Relaxed structures from a DFT study of a vacancy of Si next to interstitial H in Si3N4 (P63/m)

They can include metastable forms and reference structures, such as a clean host or a free molecule. Learned potentials proposed many of the starting structures, and made any amorphous part.

A periodic cell (HN96Si71, charge -3), relaxed in HSE06:
168
Lattice="0 -13.1593 0 11.3963 -6.5797 0 -3.7988 6.5797 11.6104" pbc="T T T"
N 8.617 -15.316 0.72
Si 5.396 -14.677 0.727
Si 10.022 -14.299 0.731
N 5.196 -12.957 0.718
N 1.368 -11.195 0.724
N 8.943 -11.239 0.717
Si -0.223 -10.488 0.731
Si 7.387 -10.482 0.73
N -0.001 -8.771 0.721
N 4.809 -8.755 0.724
N 7.582 -8.777 0.688
Si 1.588 -8.104 0.728
Si 6.225 -7.736 0.728
N 1.424 -6.382 0.725
N 8.988 -6.378 0.725
N 5.172 -4.602 0.715
Si 3.587 -3.908 0.726
N 1.069 -2.21 0.715
N 3.814 -2.195 0.727
Si 2.421 -1.168 0.728
Si 9.212 -8.12 0.775
N 10.021 -8.727 2.035
N 7.589 -4.366 2.126
N 10.369 -17.55 2.165
Si 7.815 -15.837 2.174
N 6.234 -15.107 2.177
N 2.395 -13.371 2.177
N 10.002 -13.354 2.176
Si 5.173 -12.009 2.174
Si 2.2 -11.65 2.179
Si 9.821 -11.598 2.181
N 3.792 -10.97 2.174
N 6.574 -11.012 2.171
Si 4.01 -9.252 2.18
N 2.416 -8.569 2.176
N 6.149 -6.775 2.165
Si 8.969 -5.473 2.233
Si 1.393 -5.44 2.185
Si 6.02 -5.051 2.171
N 0.035 -4.419 2.189
N 2.805 -4.429 2.178
Si 0.154 -2.666 2.174
N 8.616 -15.324 3.629
Si 5.387 -14.676 3.626
Si 10.02 -14.298 3.63
N 5.192 -12.955 3.626
N 1.364 -11.195 3.628
N 8.95 -11.243 3.63
Si -0.24 -10.502 3.629
Si 7.392 -10.5 3.628
N -0.005 -8.778 3.632
N 7.503 -8.821 3.627
N 4.797 -8.736 3.628
H 8.456 -8.439 3.628
Si 1.586 -8.12 3.631
Si 6.236 -7.718 3.627
N 1.45 -6.401 3.63
N 8.93 -6.312 3.629
N 5.187 -4.593 3.627
Si 3.597 -3.91 3.628
N 1.023 -2.202 3.629
N 3.8 -2.193 3.626
Si 2.389 -1.178 3.629
Si 8.968 -5.472 5.026
Si 5.173 -12.008 5.08
Si 2.2 -11.65 5.076
N 3.792 -10.969 5.078
N 6.575 -11.011 5.086
Si 4.011 -9.252 5.075
N 2.417 -8.57 5.088
N -1.393 -6.775 5.084
N 6.15 -6.774 5.088
Si 1.394 -5.441 5.074
Si 6.02 -5.05 5.085
Si -1.575 -5.02 5.08
N 0.036 -4.421 5.075
N 2.805 -4.43 5.079
N 7.588 -4.366 5.131
Si 0.154 -2.667 5.085
Si 7.814 -2.677 5.084
N 6.233 -1.947 5.074
N 2.392 -0.211 5.08
N -1.027 2.189 5.094
N -1.374 -2.148 5.221
N 8.616 -15.317 6.538
N 5.192 -12.954 6.534
N 1.369 -11.192 6.531
N 8.944 -11.241 6.544
Si -0.223 -10.49 6.527
Si 7.388 -10.481 6.526
N 0 -8.773 6.547
N 4.81 -8.75 6.53
Si 1.588 -8.107 6.535
Si 9.213 -8.119 6.481
Si -1.376 -7.723 6.528
Si 6.229 -7.734 6.525
N 1.427 -6.385 6.535
N 8.989 -6.377 6.534
N 5.17 -4.603 6.539
Si 3.586 -3.906 6.53
N 1.068 -2.214 6.544
N 3.812 -2.193 6.523
Si 5.395 -1.516 6.524
Si 2.419 -1.168 6.53
N 7.584 -8.777 6.564
Si 5.173 -12.003 7.984
N 3.793 -10.963 7.975
N 6.572 -10.986 7.985
Si 4.013 -9.252 7.979
N 2.425 -8.553 7.989
N -1.394 -6.789 7.992
N 6.178 -6.781 7.984
Si 1.371 -5.422 7.976
Si -1.597 -5.065 7.981
Si 6.007 -5.056 7.984
N -0.009 -4.386 7.984
N 2.781 -4.415 7.983
N 7.595 -4.382 8.001
Si 0.189 -2.657 7.961
Si 7.81 -2.67 7.988
N 6.228 -1.959 7.971
N -1.38 -1.949 8.02
N 2.39 -0.204 7.981
Si -2.427 1.139 7.965
Si 2.205 1.516 7.978
N -1.023 2.172 7.986
Si 7.379 -10.486 9.434
N 0.001 -8.778 9.442
N 7.595 -8.774 9.448
N 4.818 -8.75 9.431
Si 1.589 -8.1 9.436
Si -1.383 -7.74 9.439
Si 6.224 -7.73 9.431
N 1.404 -6.376 9.43
N -2.436 -4.624 9.438
N 5.164 -4.614 9.434
Si 3.583 -3.905 9.434
N 1.014 -2.179 9.432
N 3.793 -2.192 9.411
Si -2.209 -1.51 9.438
Si 5.387 -1.511 9.427
Si 2.411 -1.158 9.431
N -2.406 0.213 9.443
N 5.19 0.212 9.428
N 1.371 1.97 9.429
Si -0.218 2.666 9.433
N -2.781 4.405 9.439
N 6.217 -1.947 10.846
Si 5.174 -12.022 10.905
N 3.798 -10.964 10.865
N 6.573 -10.985 10.883
Si 4.017 -9.255 10.885
N 2.433 -8.542 10.883
N -1.399 -6.786 10.887
N 6.198 -6.783 10.879
Si 1.375 -5.425 10.881
Si -1.595 -5.065 10.886
Si 6 -5.058 10.89
N -0.006 -4.388 10.882
N 2.774 -4.41 10.881
N 7.587 -4.38 10.895
Si 0.208 -2.67 10.882
Si 7.787 -2.654 10.909
N -1.377 -1.972 10.893
N 2.375 -0.204 10.879
Si -2.432 1.16 10.89
Si 2.21 1.519 10.883
N -1.017 2.165 10.885

A periodic cell (HN96Si71, charge -3), relaxed in DD-r2SCAN (24.8% exact exchange):
168
Lattice="0 -13.1054 0 11.3496 -6.5527 0 -3.7832 6.5527 11.5686" pbc="T T T"
N 8.578 -15.255 0.718
Si 5.372 -14.615 0.725
Si 9.978 -14.244 0.728
N 5.173 -12.901 0.716
N 1.363 -11.15 0.721
N 8.909 -11.192 0.716
Si -0.221 -10.446 0.728
Si 7.359 -10.439 0.728
N -0.002 -8.735 0.718
N 4.786 -8.72 0.722
N 7.549 -8.742 0.687
Si 1.579 -8.068 0.725
Si 6.197 -7.707 0.725
N 1.416 -6.353 0.722
N 8.949 -6.348 0.721
N 5.151 -4.584 0.713
Si 3.574 -3.892 0.724
N 1.061 -2.203 0.713
N 3.797 -2.186 0.724
Si 2.408 -1.166 0.726
Si 9.171 -8.082 0.774
N 9.982 -8.682 2.027
N 7.556 -4.349 2.119
N 10.328 -17.477 2.157
Si 7.779 -15.773 2.167
N 6.205 -15.044 2.169
N 2.384 -13.318 2.17
N 9.96 -13.303 2.169
Si 5.153 -11.957 2.166
Si 2.19 -11.605 2.171
Si 9.781 -11.557 2.173
N 6.549 -10.966 2.163
N 3.775 -10.925 2.167
Si 3.99 -9.214 2.172
N 2.403 -8.533 2.168
N 6.123 -6.75 2.158
Si 1.387 -5.414 2.177
Si 8.933 -5.449 2.224
Si 5.995 -5.033 2.163
N 0.032 -4.401 2.181
N 2.794 -4.409 2.17
Si 0.15 -2.654 2.168
N 8.578 -15.264 3.616
Si 5.363 -14.613 3.613
Si 9.976 -14.244 3.617
N 5.169 -12.899 3.614
N 1.36 -11.151 3.615
N 8.916 -11.197 3.618
Si -0.237 -10.461 3.616
Si 7.365 -10.458 3.616
N 7.471 -8.785 3.614
N -0.006 -8.743 3.619
N 4.775 -8.702 3.615
H 8.419 -8.404 3.615
Si 1.577 -8.084 3.618
Si 6.209 -7.688 3.614
N 1.441 -6.372 3.617
N 8.891 -6.279 3.617
N 5.167 -4.576 3.615
Si 3.583 -3.894 3.615
N 1.019 -2.195 3.617
N 3.784 -2.185 3.614
Si 2.377 -1.175 3.616
Si 8.932 -5.448 5.009
Si 5.153 -11.957 5.062
Si 2.191 -11.604 5.058
N 6.549 -10.965 5.067
N 3.775 -10.924 5.06
Si 3.991 -9.213 5.057
N 2.404 -8.533 5.069
N -1.388 -6.752 5.066
N 6.124 -6.749 5.07
Si 1.389 -5.415 5.056
Si -1.569 -5.005 5.062
Si 5.995 -5.032 5.067
N 0.033 -4.403 5.058
N 2.794 -4.409 5.061
N 7.555 -4.348 5.112
Si 0.151 -2.656 5.066
Si 7.778 -2.666 5.067
N 6.205 -1.938 5.056
N 2.382 -0.212 5.062
N -1.022 2.181 5.076
N -1.367 -2.129 5.203
N 8.578 -15.256 6.515
N 5.17 -12.899 6.511
N 8.91 -11.195 6.52
N 1.365 -11.147 6.508
Si -0.221 -10.448 6.504
Si 7.36 -10.439 6.503
N -0.001 -8.737 6.524
N 4.787 -8.716 6.507
N 7.551 -8.741 6.54
Si 1.58 -8.071 6.512
Si 9.172 -8.082 6.457
Si -1.373 -7.695 6.506
Si 6.2 -7.704 6.502
N 1.419 -6.357 6.512
N 8.949 -6.348 6.512
N 5.149 -4.585 6.516
Si 3.573 -3.891 6.507
N 1.061 -2.207 6.521
N 3.795 -2.184 6.501
Si 5.37 -1.507 6.501
Si 2.406 -1.166 6.507
N 3.777 -10.918 7.947
Si 1.366 -5.398 7.948
Si 0.185 -2.646 7.933
N 6.199 -1.949 7.944
Si -2.417 1.137 7.938
Si 2.196 1.508 7.95
Si 5.153 -11.952 7.955
N 6.546 -10.94 7.956
Si 3.992 -9.213 7.95
N 2.412 -8.517 7.96
N -1.389 -6.763 7.964
N 6.152 -6.755 7.955
Si -1.591 -5.046 7.953
Si 5.982 -5.038 7.956
N -0.01 -4.369 7.955
N 2.771 -4.395 7.954
N 7.562 -4.364 7.973
Si 7.774 -2.659 7.96
N -1.377 -1.94 7.99
N 2.379 -0.206 7.952
N -1.018 2.164 7.958
Si 7.351 -10.444 9.4
N 0 -8.741 9.408
N 4.795 -8.715 9.397
N 7.563 -8.738 9.413
Si 1.58 -8.064 9.402
Si -1.38 -7.71 9.406
Si 6.195 -7.701 9.397
N 1.397 -6.348 9.396
N -2.425 -4.606 9.404
N 5.144 -4.596 9.401
Si 3.57 -3.889 9.4
N 1.007 -2.172 9.398
N 3.776 -2.183 9.378
Si -2.202 -1.502 9.403
Si 5.363 -1.502 9.394
Si 2.399 -1.155 9.397
N -2.397 0.215 9.409
N 5.168 0.214 9.394
N 1.366 1.961 9.395
Si -0.215 2.655 9.4
N -2.773 4.386 9.405
N 3.781 -10.919 10.826
N 6.546 -10.938 10.843
Si 3.996 -9.216 10.846
N 2.42 -8.506 10.844
N -1.394 -6.761 10.849
N 6.172 -6.758 10.841
Si 1.37 -5.4 10.842
Si -1.589 -5.047 10.847
N -0.007 -4.37 10.844
N 2.764 -4.391 10.842
Si 0.203 -2.659 10.843
N 6.188 -1.938 10.808
N 2.364 -0.205 10.84
Si 2.2 1.51 10.844
N -1.012 2.158 10.846
Si 5.153 -11.97 10.865
Si 5.976 -5.04 10.851
N 7.555 -4.362 10.856
Si 7.751 -2.643 10.87
N -1.375 -1.963 10.853
Si -2.422 1.158 10.851

A periodic cell (HN96Si71, charge -3), relaxed in r2SCAN:
168
Lattice="0 -13.173 0 11.4081 -6.5865 0 -3.8027 6.5865 11.6245" pbc="T T T"
N 8.623 -15.334 0.721
Si 5.4 -14.69 0.728
Si 10.029 -14.318 0.732
N 5.2 -12.968 0.719
N 8.954 -11.25 0.719
N 1.37 -11.208 0.725
Si -0.222 -10.5 0.732
Si 7.397 -10.493 0.732
N -0.002 -8.78 0.722
N 4.811 -8.765 0.726
N 7.589 -8.787 0.692
Si 1.588 -8.109 0.729
Si 6.229 -7.747 0.729
N 1.424 -6.386 0.726
N 8.996 -6.382 0.726
N 5.177 -4.609 0.717
Si 3.592 -3.913 0.727
N 1.066 -2.213 0.716
N 3.817 -2.197 0.728
Si 2.42 -1.172 0.729
Si 9.219 -8.124 0.778
N 10.03 -8.724 2.043
N 7.595 -4.372 2.13
N 10.381 -17.568 2.168
Si 7.819 -15.854 2.177
N 6.238 -15.122 2.18
N 2.396 -13.387 2.18
N 10.01 -13.371 2.179
Si 5.18 -12.019 2.177
Si 2.202 -11.665 2.182
Si 9.831 -11.616 2.184
N 3.795 -10.982 2.177
N 6.582 -11.023 2.174
Si 4.011 -9.261 2.183
N 2.416 -8.576 2.179
N 6.155 -6.784 2.169
Si 8.98 -5.478 2.236
Si 1.394 -5.442 2.187
Si 6.026 -5.06 2.174
N 0.032 -4.423 2.191
N 2.808 -4.432 2.18
Si 0.148 -2.666 2.177
N 8.622 -15.342 3.633
Si 5.39 -14.688 3.631
Si 10.027 -14.317 3.634
N 5.196 -12.966 3.631
N 8.961 -11.254 3.635
N 1.366 -11.209 3.632
Si -0.237 -10.514 3.634
Si 7.402 -10.512 3.633
N -0.006 -8.788 3.636
N 7.51 -8.831 3.632
N 4.799 -8.746 3.632
H 8.463 -8.446 3.632
Si 1.586 -8.125 3.636
Si 6.24 -7.729 3.632
N 1.449 -6.404 3.634
N 8.941 -6.318 3.634
N 5.192 -4.6 3.632
Si 3.601 -3.914 3.633
N 1.022 -2.205 3.634
N 3.803 -2.196 3.631
Si 2.388 -1.181 3.634
Si 8.979 -5.477 5.032
Si 5.18 -12.019 5.086
Si 2.202 -11.665 5.083
N 3.795 -10.981 5.084
N 6.583 -11.023 5.092
Si 4.012 -9.261 5.081
N 2.417 -8.576 5.094
N -1.396 -6.786 5.091
N 6.156 -6.783 5.094
Si 1.395 -5.443 5.08
Si 6.025 -5.058 5.091
Si -1.577 -5.032 5.086
N 0.032 -4.424 5.082
N 2.807 -4.432 5.085
N 7.594 -4.371 5.136
Si 0.149 -2.667 5.091
Si 7.818 -2.68 5.091
N 6.237 -1.948 5.08
N 2.393 -0.213 5.087
N -1.027 2.192 5.1
N -1.378 -2.138 5.223
N 8.622 -15.335 6.546
N 5.197 -12.966 6.542
N 1.371 -11.205 6.54
Si -0.222 -10.502 6.535
Si 7.397 -10.493 6.534
N 4.812 -8.76 6.538
Si 1.588 -8.112 6.543
Si 9.221 -8.124 6.487
Si -1.381 -7.734 6.537
Si 6.233 -7.744 6.533
N 1.427 -6.389 6.543
N 8.997 -6.381 6.543
N 5.175 -4.609 6.547
Si 3.592 -3.911 6.539
N 3.814 -2.196 6.532
Si 5.398 -1.515 6.532
Si 2.418 -1.172 6.539
N 8.955 -11.252 6.551
N -0.001 -8.782 6.555
N 7.591 -8.786 6.571
N 1.066 -2.217 6.553
Si 5.179 -12.014 7.994
N 3.796 -10.974 7.986
N 6.58 -10.997 7.994
Si 4.013 -9.26 7.989
N 2.425 -8.561 7.998
N -1.397 -6.797 8.002
N 6.183 -6.79 7.994
Si 1.373 -5.426 7.986
Si -1.599 -5.072 7.991
Si 6.013 -5.064 7.994
N -0.01 -4.391 7.994
N 2.785 -4.419 7.993
N 7.602 -4.387 8.011
Si 0.187 -2.659 7.972
Si 7.814 -2.672 7.997
N -1.384 -1.95 8.029
N 6.232 -1.959 7.982
N 2.391 -0.206 7.991
Si -2.429 1.142 7.975
Si 2.207 1.515 7.988
N -1.023 2.175 7.996
Si 7.389 -10.498 9.446
N 4.82 -8.759 9.442
Si 1.588 -8.106 9.448
Si 6.227 -7.74 9.443
N 1.405 -6.381 9.442
N -2.438 -4.63 9.449
N 5.17 -4.62 9.446
Si 3.588 -3.909 9.446
N 1.012 -2.182 9.444
N 3.796 -2.194 9.424
Si -2.213 -1.51 9.449
Si 5.392 -1.51 9.439
Si 2.411 -1.161 9.443
N 5.195 0.214 9.44
N 1.373 1.97 9.441
Si -0.216 2.669 9.445
N -2.787 4.409 9.45
N 0 -8.787 9.454
N 7.602 -8.783 9.459
Si -1.387 -7.749 9.451
N -2.409 0.215 9.455
Si 5.18 -12.032 10.918
N 3.8 -10.975 10.879
N 6.58 -10.995 10.896
Si 4.017 -9.264 10.899
N 2.433 -8.549 10.897
N -1.402 -6.795 10.9
N 6.203 -6.792 10.893
Si 1.378 -5.428 10.895
Si -1.597 -5.073 10.9
Si 6.006 -5.066 10.904
N -0.007 -4.392 10.896
N 2.778 -4.414 10.894
N 7.594 -4.385 10.908
Si 0.204 -2.672 10.896
Si 7.792 -2.656 10.921
N -1.381 -1.973 10.906
N 6.221 -1.948 10.861
N 2.376 -0.206 10.893
Si -2.434 1.163 10.903
Si 2.211 1.518 10.897
N -1.017 2.169 10.898

A periodic cell (HN192Si143, charge -3), relaxed in r2SCAN:
336
Lattice="7.6054 -13.173 5.8123 -7.6054 -13.173 -5.8123 15.2108 0 -5.8123" pbc="T T T"
N 10.386 -17.578 -9.444
Si 7.817 -15.846 -9.447
N 6.229 -15.145 -9.445
N 2.391 -13.378 -9.445
N 10.005 -13.381 -9.439
Si 5.189 -12.016 -9.445
Si 9.812 -11.651 -9.45
N 6.585 -11 -9.441
N 10.027 -8.534 -9.408
Si 11.208 -17.085 -7.991
N 3.801 -15.37 -7.997
N 11.409 -15.367 -7.987
N 8.622 -15.347 -7.992
Si 5.391 -14.694 -7.992
Si 2.418 -14.329 -7.992
Si 10.03 -14.327 -7.993
N 5.211 -12.97 -7.99
N 8.974 -11.209 -7.988
Si 7.395 -10.492 -7.996
N 7.602 -8.778 -7.97
Si 9.197 -8.094 -7.992
N 14.194 -24.198 -6.532
Si 11.629 -22.427 -6.546
N 10.034 -21.731 -6.54
N 6.207 -19.968 -6.54
N 13.762 -19.958 -6.529
Si 8.989 -18.604 -6.539
Si 6.012 -18.248 -6.536
Si 13.628 -18.237 -6.535
N 2.779 -17.582 -6.543
N 7.605 -17.565 -6.541
N 10.386 -17.577 -6.539
Si 0.208 -15.856 -6.536
Si 7.815 -15.85 -6.54
N -1.379 -15.158 -6.535
N 6.23 -15.144 -6.54
N 13.836 -15.124 -6.537
N -5.203 -13.367 -6.536
N 2.397 -13.378 -6.54
N 9.994 -13.378 -6.537
Si -2.409 -12.026 -6.544
Si 5.187 -12.018 -6.538
Si 12.782 -12.014 -6.541
Si 2.213 -11.653 -6.538
Si 9.812 -11.651 -6.541
N -0.991 -11.021 -6.538
N 3.807 -10.978 -6.536
N 6.587 -10.997 -6.538
N 11.403 -10.973 -6.534
N 14.193 -11.001 -6.538
Si 4.017 -9.262 -6.541
Si 11.611 -9.253 -6.544
N 2.437 -8.551 -6.54
N 10.029 -8.547 -6.53
N 6.185 -6.789 -6.537
N 13.803 -6.794 -6.539
Si 8.978 -5.427 -6.542
Si 13.618 -5.069 -6.54
N 10.386 -4.41 -6.537
N 13.833 -1.971 -6.538
Si 15.008 -23.663 -5.092
N 7.623 -21.956 -5.086
N 12.423 -21.936 -5.085
Si 9.206 -21.28 -5.085
Si 6.223 -20.934 -5.085
Si 13.843 -20.917 -5.091
N 9.023 -19.552 -5.086
N 5.179 -17.79 -5.088
N 12.773 -17.783 -5.079
Si 3.582 -17.093 -5.079
Si 11.197 -17.084 -5.084
N -3.806 -15.366 -5.083
N 3.803 -15.368 -5.097
N 11.404 -15.365 -5.084
N 1.013 -15.336 -5.09
N 8.619 -15.349 -5.085
Si -2.209 -14.693 -5.081
Si 5.389 -14.696 -5.086
Si 12.998 -14.688 -5.088
Si -5.181 -14.313 -5.093
Si 2.419 -14.332 -5.087
Si 10.023 -14.327 -5.085
N -2.379 -12.973 -5.083
N 5.215 -12.969 -5.086
N 12.809 -12.962 -5.084
N 1.383 -11.202 -5.083
N 8.975 -11.204 -5.085
Si -0.21 -10.498 -5.087
Si 7.392 -10.495 -5.085
Si 15 -10.501 -5.086
N 0.02 -8.783 -5.083
N 4.822 -8.765 -5.084
N 7.601 -8.778 -5.086
N 12.424 -8.763 -5.085
N 15.209 -8.783 -5.087
Si 1.6 -8.105 -5.087
Si 9.194 -8.099 -5.086
Si 6.221 -7.738 -5.085
Si 13.825 -7.745 -5.086
N 9.004 -6.373 -5.086
N 12.781 -4.619 -5.085
Si 11.194 -3.914 -5.086
N 11.405 -2.197 -5.085
Si 12.996 -1.518 -5.085
N 15.199 -21.959 -5.048
N 2.425 -21.902 -3.768
Si 16.584 -18.619 -3.654
N -0.015 -17.55 -3.683
Si -3.615 -9.243 -3.656
Si 9.819 -24.823 -3.633
N 6.615 -24.194 -3.633
N 11.411 -24.152 -3.63
Si 3.953 -22.424 -3.635
Si 11.625 -22.433 -3.637
N 10.04 -21.726 -3.63
N -1.449 -19.958 -3.643
N 6.207 -19.974 -3.634
N 13.785 -19.962 -3.629
Si 1.373 -18.656 -3.577
Si 8.982 -18.605 -3.632
Si 6.003 -18.257 -3.63
Si -1.582 -18.237 -3.638
Si 13.617 -18.239 -3.634
N 2.776 -17.569 -3.646
N 7.599 -17.568 -3.634
N 10.38 -17.576 -3.631
N 15.204 -17.559 -3.612
N 17.989 -17.583 -3.628
Si 0.206 -15.864 -3.636
Si 7.809 -15.853 -3.632
Si 15.418 -15.85 -3.634
N -1.375 -15.134 -3.628
N 6.228 -15.144 -3.633
N 13.833 -15.136 -3.633
N 2.396 -13.382 -3.631
N 9.994 -13.379 -3.633
N 17.604 -13.377 -3.631
Si -2.43 -12.01 -3.639
Si 5.186 -12.021 -3.631
Si 12.783 -12.013 -3.63
Si 2.212 -11.659 -3.632
Si 9.811 -11.651 -3.63
Si 17.427 -11.651 -3.632
N -3.809 -10.974 -3.629
N -1.01 -11.009 -3.632
N 3.804 -10.981 -3.631
N 6.584 -10.998 -3.634
N 11.402 -10.974 -3.635
N 14.193 -11 -3.633
Si 4.016 -9.264 -3.629
Si 11.61 -9.254 -3.627
N 2.434 -8.553 -3.63
N 17.632 -8.561 -3.635
N 10.028 -8.549 -3.642
N -1.395 -6.793 -3.631
N 6.184 -6.789 -3.633
N 13.802 -6.795 -3.632
Si 1.379 -5.429 -3.633
Si 8.979 -5.429 -3.629
Si 16.595 -5.43 -3.632
Si 6.007 -5.064 -3.632
Si 13.618 -5.071 -3.631
N 2.779 -4.406 -3.632
N 7.599 -4.387 -3.641
N 10.387 -4.41 -3.634
N 15.21 -4.391 -3.634
Si 7.811 -2.674 -3.634
N 6.224 -1.984 -3.637
N 8.992 -24.369 -2.179
Si 7.397 -23.671 -2.179
N -0.088 -22.004 -2.179
N 4.83 -21.965 -2.18
N 7.61 -21.955 -2.178
N 12.43 -21.939 -2.179
H 0.866 -21.622 -2.178
Si 9.194 -21.28 -2.18
Si -1.354 -20.901 -2.18
Si 6.192 -20.941 -2.179
Si 13.831 -20.912 -2.183
N 9.023 -19.552 -2.179
N 1.334 -19.494 -2.179
N 16.602 -19.542 -2.173
N -2.426 -17.782 -2.18
N 5.174 -17.795 -2.179
N 12.776 -17.787 -2.177
Si 3.566 -17.11 -2.179
Si 11.194 -17.083 -2.18
Si 18.797 -17.09 -2.184
N 3.798 -15.377 -2.179
N 8.62 -15.351 -2.18
N 11.405 -15.368 -2.183
N 19.01 -15.372 -2.175
N 1.009 -15.346 -2.179
N 16.225 -15.342 -2.178
Si -2.208 -14.686 -2.18
Si 5.382 -14.702 -2.179
Si 12.996 -14.687 -2.182
Si 2.416 -14.342 -2.179
Si 10.023 -14.328 -2.178
Si 17.631 -14.327 -2.18
N -2.402 -12.96 -2.18
N 5.209 -12.973 -2.181
N 12.813 -12.963 -2.179
N 1.376 -11.204 -2.179
N 8.972 -11.21 -2.183
N 16.587 -11.202 -2.181
Si -0.212 -10.502 -2.182
Si 7.392 -10.493 -2.175
Si 15 -10.501 -2.177
N -2.786 -8.767 -2.179
N 0 -8.784 -2.178
N 4.819 -8.765 -2.178
N 7.6 -8.779 -2.202
N 12.424 -8.767 -2.18
N 15.21 -8.784 -2.182
Si 1.591 -8.107 -2.18
Si 9.196 -8.097 -2.18
Si 16.803 -8.109 -2.179
Si -1.39 -7.749 -2.184
Si 6.223 -7.739 -2.175
Si 13.821 -7.75 -2.175
N 1.411 -6.38 -2.179
N 9 -6.372 -2.186
N 16.623 -6.381 -2.18
N 5.17 -4.613 -2.182
N 12.782 -4.618 -2.18
Si 3.588 -3.903 -2.179
Si 11.192 -3.917 -2.175
N 3.799 -2.191 -2.18
N 8.619 -2.172 -2.182
Si 5.396 -1.527 -2.177
Si 1.372 -18.654 -0.783
N 10.025 -8.538 -0.763
Si 2.228 -24.779 -0.729
N 3.838 -24.18 -0.733
Si 3.954 -22.423 -0.724
N 6.209 -19.974 -0.725
Si 8.981 -18.604 -0.727
Si 6.004 -18.256 -0.728
Si 13.613 -18.237 -0.726
N 2.775 -17.569 -0.713
N 7.6 -17.566 -0.725
N 10.383 -17.579 -0.726
N 15.203 -17.557 -0.719
N -0.016 -17.547 -0.676
Si 0.206 -15.861 -0.721
Si 7.811 -15.849 -0.724
Si 15.416 -15.844 -0.728
N 6.227 -15.143 -0.726
N 13.83 -15.145 -0.731
N 2.393 -13.382 -0.727
N 10.004 -13.382 -0.732
N 17.602 -13.378 -0.726
Si 5.187 -12.019 -0.727
Si 12.782 -12.01 -0.72
Si 20.4 -12.017 -0.725
Si 2.212 -11.659 -0.727
Si 9.81 -11.652 -0.721
Si 17.427 -11.649 -0.727
N 3.8 -10.981 -0.73
N 6.581 -11 -0.731
N 11.401 -10.976 -0.731
N 14.201 -11.009 -0.728
N 19.016 -10.977 -0.728
Si 4.016 -9.263 -0.721
Si 11.595 -9.244 -0.703
N 2.425 -8.558 -0.727
N 6.178 -6.789 -0.731
Si 1.381 -5.428 -0.727
Si 8.982 -5.449 -0.705
Si 6.012 -5.066 -0.725
N -0.002 -4.388 -0.726
N 2.777 -4.404 -0.728
N 7.602 -4.392 -0.747
Si 0.212 -2.668 -0.728
N 2.427 -21.897 -0.591
N 1.353 -24.421 0.738
N 4.874 -21.975 0.741
Si 1.618 -21.296 0.673
Si 6.224 -20.932 0.726
N 1.389 -19.554 0.729
N 9.023 -19.551 0.728
N 5.178 -17.79 0.729
N 12.775 -17.789 0.726
Si 3.581 -17.094 0.721
Si 11.192 -17.079 0.726
N 3.801 -15.37 0.738
N 11.404 -15.367 0.723
N 1.012 -15.334 0.732
N 8.623 -15.346 0.726
N 16.226 -15.344 0.725
Si 5.387 -14.694 0.727
Si 12.997 -14.692 0.725
Si 2.42 -14.331 0.728
Si 10.025 -14.314 0.734
Si 17.63 -14.326 0.726
N 5.198 -12.972 0.722
N 12.834 -12.974 0.722
N 20.409 -12.972 0.731
N 1.374 -11.206 0.726
N 8.957 -11.249 0.715
N 16.592 -11.201 0.724
Si 7.4 -10.492 0.732
Si 15.001 -10.497 0.729
N 4.814 -8.761 0.725
N 7.591 -8.787 0.69
N 12.478 -8.803 0.712
Si 1.591 -8.108 0.727
Si 6.236 -7.744 0.731
N 1.409 -6.38 0.726
N 8.999 -6.384 0.725
N 5.167 -4.613 0.72
Si 3.593 -3.907 0.726
N 1.018 -2.171 0.727
Si 9.222 -8.126 0.78
Si 6.013 -18.245 2.177
N 7.605 -17.56 2.183
Si 7.817 -15.841 2.181
N 6.229 -15.142 2.181
N 10.008 -13.368 2.176
Si 5.188 -12.018 2.177
Si 12.802 -12.026 2.186
Si 9.832 -11.607 2.181
N 3.802 -10.976 2.177
N 6.587 -11.025 2.174
N 11.443 -11.008 2.184
Si 4.02 -9.254 2.185
N 5.176 -17.792 3.633
N 8.625 -15.341 3.633
Si 5.39 -14.691 3.633
Si 10.028 -14.301 3.633
N 5.196 -12.972 3.633
N 12.859 -12.986 3.633
N 8.964 -11.252 3.632
Si 7.407 -10.51 3.632
N 4.808 -8.744 3.631
